Relaxed structures: R-3m Ba2NF(0001) on Fm-3m SrTe(100)

10 cells of Ba2NF(0001) on 6 of SrTe(100), with [1-540] along [01-3]; the film is strained by +0.8% and −3.0% in the plane and +1.0% along its normal. The learned potential PET-MAD placed the film on the substrate, for up to three pairs of terminations. DFT then relaxed up to 6 Å on each side of the interface, with the rest of the substrate held and the rest of the film rigid, and the same atoms of each slab alone.

The interface (80 Ba, 40 F, 40 N, 36 Sr and 36 Te atoms), relaxed in r2SCAN+rVV10:
232
Lattice="4.723 9.446 0 -9.446 9.446 0 0 0 60.48" pbc="T T F"
Te -4.719 4.727 7.798
Te 0.004 4.727 7.798
Te -9.442 9.45 7.798
Te -4.719 9.45 7.798
Te 0.004 9.45 7.798
Te -4.719 14.173 7.798
Sr -2.355 2.364 7.925
Sr -7.078 7.087 7.925
Sr -2.355 7.087 7.925
Sr 2.368 7.087 7.925
Sr -7.078 11.81 7.925
Sr -2.355 11.81 7.925
Sr -4.716 4.728 11.14
Sr 0.007 4.728 11.14
Sr -9.439 9.45 11.14
Sr -4.716 9.45 11.14
Sr 0.007 9.45 11.14
Sr -4.716 14.174 11.14
Te -2.358 2.365 11.183
Te -7.081 7.089 11.183
Te -2.358 7.089 11.183
Te 2.365 7.089 11.183
Te -7.081 11.812 11.183
Te -2.358 11.812 11.183
Te 0 0 14.49
Sr -2.361 2.361 14.49
Te -4.723 4.723 14.49
Te 0 4.723 14.49
Sr -7.084 7.085 14.49
Sr -2.361 7.085 14.49
Sr 2.361 7.084 14.49
Te -4.723 9.446 14.49
Te 0 9.446 14.49
Sr -7.085 11.807 14.49
Sr -2.361 11.807 14.49
Te -4.723 14.169 14.49
Sr 0 0 17.83
Te -2.361 2.361 17.83
Sr -4.723 4.723 17.83
Sr 0 4.723 17.83
Te -7.084 7.085 17.83
Te -2.361 7.085 17.83
Te 2.361 7.084 17.83
Sr -4.723 9.446 17.83
Sr 0 9.446 17.83
Te -7.085 11.807 17.83
Te -2.361 11.807 17.83
Sr -4.723 14.169 17.83
Te -0.01 0.026 21.137
Te 0.019 4.708 21.136
Te -4.712 9.445 21.144
Te 0.002 9.444 21.145
Te -4.71 14.172 21.104
Te -0.029 14.185 21.128
Sr -2.382 2.385 21.214
Sr -7.088 7.12 21.198
Sr -2.355 7.065 21.183
Sr 2.361 7.096 21.184
Sr -7.076 11.795 21.192
Sr -2.346 11.797 21.191
Sr -4.699 14.181 24.274
Sr -0.047 0.082 24.437
Sr 0.058 4.701 24.433
Sr -4.663 9.416 24.449
Sr -0.005 9.385 24.445
Sr -0.063 14.223 24.43
Te -2.354 7.013 24.546
Te 2.436 7.064 24.583
Te -2.375 11.845 24.646
Te -6.995 11.812 24.662
Te 2.287 11.861 24.677
Te -2.447 16.586 24.689
F 0.469 4.713 26.727
F -0.103 8.899 26.721
F -4.256 9.424 26.741
F 4.358 9.741 26.717
F -0.356 14.458 26.712
Ba -0.892 6.5 28.059
Ba 2.064 9.209 28.15
Ba -1.94 10.16 28.117
Ba -6.644 14.861 28.128
Ba 0.061 2.557 28.174
Ba -4.646 7.259 28.169
Ba -5.636 11.123 28.212
Ba -2.642 13.944 28.235
Ba 1.047 12.898 28.26
Ba -3.663 17.677 28.286
N 1.341 6.981 29.553
N -4.32 15.498 29.643
N -1.563 4.168 29.654
N -2.5 7.983 29.694
N -6.216 8.918 29.672
N 0.394 10.752 29.711
N -3.455 11.794 29.674
N -7.257 12.726 29.686
N -0.631 14.505 29.902
N 4.192 9.777 29.97
Ba 0.634 4.816 31.148
Ba -0.243 8.583 31.131
Ba -3.077 5.73 31.206
Ba 3.529 7.597 31.229
Ba -4.048 9.523 31.203
Ba -4.991 13.34 31.181
Ba -7.81 10.479 31.269
Ba 2.591 11.377 31.268
Ba -1.204 12.301 31.254
Ba -2.132 16.128 31.273
F 0.019 2.622 33.033
F -0.926 6.4 33.033
F -4.704 7.345 33.033
F 1.908 9.234 33.033
F -1.87 10.179 33.033
F -5.649 11.123 33.033
F 0.963 13.013 33.033
F -2.815 13.957 33.033
F -6.593 14.902 33.033
F -3.76 17.736 33.033
Ba -1.556 4.197 34.835
Ba 1.278 7.031 34.835
Ba -2.5 7.975 34.835
Ba -6.279 8.92 34.835
Ba 4.112 9.864 34.835
Ba 0.334 10.809 34.835
Ba -3.445 11.754 34.835
Ba -7.223 12.698 34.835
Ba -0.611 14.587 34.835
Ba -4.389 15.532 34.835
N 0.65 4.826 36.35
N -3.128 5.771 36.35
N 3.484 7.66 36.35
N -0.294 8.604 36.35
N -4.072 9.549 36.35
N -7.851 10.494 36.35
N 2.54 11.438 36.35
N -1.239 12.383 36.35
N -5.017 13.327 36.35
N -2.183 16.161 36.35
Ba 0.021 2.62 37.866
Ba -0.924 6.399 37.866
Ba -4.702 7.343 37.866
Ba 1.91 9.233 37.866
Ba -1.869 10.177 37.866
Ba -5.647 11.122 37.866
Ba 0.965 13.011 37.866
Ba -2.813 13.956 37.866
Ba -6.592 14.9 37.866
Ba -3.758 17.734 37.866
F -1.556 4.196 39.669
F 1.278 7.03 39.669
F -2.5 7.975 39.669
F -6.279 8.919 39.669
F 4.112 9.864 39.669
F 0.334 10.809 39.669
F -3.445 11.753 39.669
F -7.223 12.698 39.669
F -0.611 14.587 39.669
F -4.389 15.532 39.669
Ba 0.649 4.827 41.47
Ba -3.13 5.771 41.47
Ba 3.482 7.66 41.47
Ba -0.296 8.605 41.47
Ba -4.074 9.55 41.47
Ba -7.853 10.494 41.47
Ba 2.538 11.439 41.47
Ba -1.241 12.383 41.47
Ba -5.019 13.328 41.47
Ba -2.185 16.162 41.47
N 0.021 2.622 42.986
N -0.924 6.4 42.986
N -4.702 7.345 42.986
N 1.91 9.234 42.986
N -1.869 10.179 42.986
N -5.647 11.123 42.986
N 0.965 13.012 42.986
N -2.813 13.957 42.986
N -6.591 14.902 42.986
N -3.758 17.735 42.986
Ba -1.554 4.195 44.502
Ba 1.28 7.029 44.502
Ba -2.498 7.973 44.502
Ba -6.277 8.918 44.502
Ba 4.114 9.862 44.502
Ba 0.335 10.807 44.502
Ba -3.443 11.752 44.502
Ba -7.221 12.696 44.502
Ba -0.609 14.585 44.502
Ba -4.388 15.53 44.502
F 0.648 4.826 46.304
F -3.13 5.771 46.304
F 3.482 7.66 46.304
F -0.296 8.604 46.304
F -4.074 9.549 46.304
F -7.853 10.494 46.304
F 2.538 11.438 46.304
F -1.241 12.383 46.304
F -5.019 13.328 46.304
F -2.185 16.161 46.304
Ba 0.028 2.657 48.221
Ba -0.916 6.436 48.221
Ba -4.747 7.357 48.176
Ba 1.865 9.246 48.176
Ba -1.861 10.214 48.221
Ba -5.691 11.135 48.176
Ba 0.921 13.024 48.176
Ba -2.806 13.992 48.221
Ba -6.636 14.914 48.176
Ba -3.75 17.771 48.221
N 1.243 7.063 49.574
N -6.314 8.952 49.574
N 0.298 10.842 49.574
N -7.258 12.731 49.574
N -0.646 14.62 49.574
N -1.593 4.236 49.804
N -2.537 8.014 49.804
N 4.075 9.903 49.804
N -3.482 11.793 49.804
N -4.426 15.571 49.804
Ba -3.121 5.812 51.21
Ba 3.491 7.701 51.21
Ba -4.066 9.59 51.21
Ba 2.546 11.479 51.21
Ba -5.01 13.369 51.21
Ba 0.573 4.808 51.297
Ba -0.372 8.586 51.297
Ba -7.928 10.476 51.297
Ba -1.316 12.365 51.297
Ba -2.261 16.143 51.297
F -0.058 2.66 52.589
F -1.003 6.439 52.589
F -1.948 10.217 52.589
F -2.892 13.995 52.589
F -3.837 17.774 52.589

The strained slab of R-3m Ba2NF(0001) alone (80 Ba, 40 F and 40 N atoms), relaxed in r2SCAN+rVV10:
160
Lattice="4.723 9.446 0 -9.446 9.446 0 0 0 40.32" pbc="T T F"
F 0.771 4.687 7.334
F -0.173 8.619 7.32
F -4.101 9.522 7.309
F 4.083 9.931 7.289
F -0.641 14.646 7.268
Ba -0.813 6.406 8.513
Ba -4.684 7.37 8.6
Ba 1.941 9.242 8.627
Ba -1.896 10.105 8.568
Ba 0.036 2.619 8.674
Ba -5.603 11.121 8.715
Ba -6.604 14.841 8.735
Ba 0.895 13.057 8.762
Ba -2.696 13.996 8.804
Ba -3.823 17.839 8.809
N -1.604 4.132 10.111
N 1.319 6.962 10.112
N -6.227 8.977 10.1
N -2.469 7.995 10.16
N 0.406 10.807 10.165
N -3.503 11.765 10.192
N -4.259 15.56 10.191
N -7.208 12.784 10.27
N 4.248 9.767 10.522
N -0.614 14.485 10.454
Ba -0.265 8.587 11.618
Ba 0.614 4.829 11.691
Ba -3.082 5.769 11.689
Ba -4.034 9.538 11.682
Ba 2.564 11.412 11.734
Ba 3.507 7.631 11.776
Ba -7.797 10.523 11.8
Ba -1.212 12.305 11.774
Ba -4.984 13.34 11.751
Ba -2.14 16.195 11.757
F 0.031 2.631 13.553
F -0.914 6.409 13.553
F -4.692 7.354 13.553
F 1.92 9.243 13.553
F -1.859 10.188 13.553
F -5.637 11.132 13.553
F 0.975 13.022 13.553
F -2.803 13.966 13.553
F -6.582 14.911 13.553
F -3.748 17.745 13.553
Ba -1.544 4.206 15.354
Ba 1.29 7.04 15.354
Ba -2.488 7.984 15.354
Ba -6.267 8.929 15.354
Ba 4.124 9.873 15.354
Ba 0.345 10.818 15.354
Ba -3.433 11.763 15.354
Ba -7.211 12.707 15.354
Ba -0.599 14.596 15.354
Ba -4.378 15.541 15.354
N 0.662 4.835 16.869
N -3.116 5.78 16.869
N 3.496 7.669 16.869
N -0.282 8.613 16.869
N -4.061 9.558 16.869
N -7.839 10.503 16.869
N 2.551 11.447 16.869
N -1.227 12.392 16.869
N -5.005 13.336 16.869
N -2.172 16.17 16.869
Ba 0.032 2.63 18.386
Ba -0.912 6.408 18.386
Ba -4.691 7.352 18.386
Ba 1.922 9.242 18.386
Ba -1.857 10.186 18.386
Ba -5.635 11.131 18.386
Ba 0.977 13.02 18.386
Ba -2.801 13.965 18.386
Ba -6.58 14.909 18.386
Ba -3.746 17.743 18.386
F -1.544 4.205 20.188
F 1.29 7.039 20.188
F -2.488 7.984 20.188
F -6.267 8.928 20.188
F 4.124 9.873 20.188
F 0.345 10.818 20.188
F -3.433 11.762 20.188
F -7.211 12.707 20.188
F -0.599 14.596 20.188
F -4.378 15.541 20.188
Ba 0.66 4.835 21.99
Ba -3.118 5.78 21.99
Ba 3.494 7.669 21.99
Ba -0.284 8.614 21.99
Ba -4.063 9.559 21.99
Ba -7.841 10.503 21.99
Ba 2.55 11.448 21.99
Ba -1.229 12.392 21.99
Ba -5.007 13.337 21.99
Ba -2.173 16.171 21.99
N 0.033 2.631 23.505
N -0.912 6.409 23.505
N -4.69 7.354 23.505
N 1.922 9.243 23.505
N -1.857 10.188 23.505
N -5.635 11.132 23.505
N 0.977 13.021 23.505
N -2.801 13.966 23.505
N -6.58 14.911 23.505
N -3.746 17.744 23.505
Ba -1.542 4.204 25.021
Ba 1.292 7.038 25.021
Ba -2.486 7.982 25.021
Ba -6.265 8.927 25.021
Ba 4.126 9.871 25.021
Ba 0.347 10.816 25.021
Ba -3.431 11.761 25.021
Ba -7.209 12.705 25.021
Ba -0.597 14.594 25.021
Ba -4.376 15.539 25.021
F 0.66 4.835 26.824
F -3.118 5.78 26.824
F 3.494 7.669 26.824
F -0.284 8.614 26.824
F -4.063 9.558 26.824
F -7.841 10.503 26.824
F 2.55 11.447 26.824
F -1.229 12.392 26.824
F -5.007 13.336 26.824
F -2.174 16.17 26.824
Ba 0.04 2.666 28.74
Ba -0.905 6.445 28.74
Ba -4.735 7.366 28.696
Ba 1.877 9.255 28.696
Ba -1.849 10.223 28.74
Ba -5.68 11.144 28.696
Ba 0.933 13.033 28.696
Ba -2.794 14.001 28.74
Ba -6.624 14.923 28.696
Ba -3.738 17.78 28.74
N 1.255 7.072 30.093
N -6.302 8.961 30.093
N 0.31 10.851 30.093
N -7.247 12.74 30.093
N -0.634 14.629 30.093
N -1.581 4.245 30.324
N -2.525 8.023 30.324
N 4.087 9.912 30.324
N -3.47 11.802 30.324
N -4.415 15.58 30.324
Ba -3.11 5.821 31.73
Ba 3.503 7.71 31.73
Ba -4.054 9.599 31.73
Ba 2.558 11.489 31.73
Ba -4.999 13.378 31.73
Ba 0.585 4.817 31.816
Ba -0.36 8.595 31.816
Ba -7.917 10.485 31.816
Ba -1.304 12.374 31.816
Ba -2.249 16.152 31.816
F -0.046 2.669 33.109
F -0.991 6.448 33.109
F -1.936 10.226 33.109
F -2.88 14.005 33.109
F -3.825 17.783 33.109
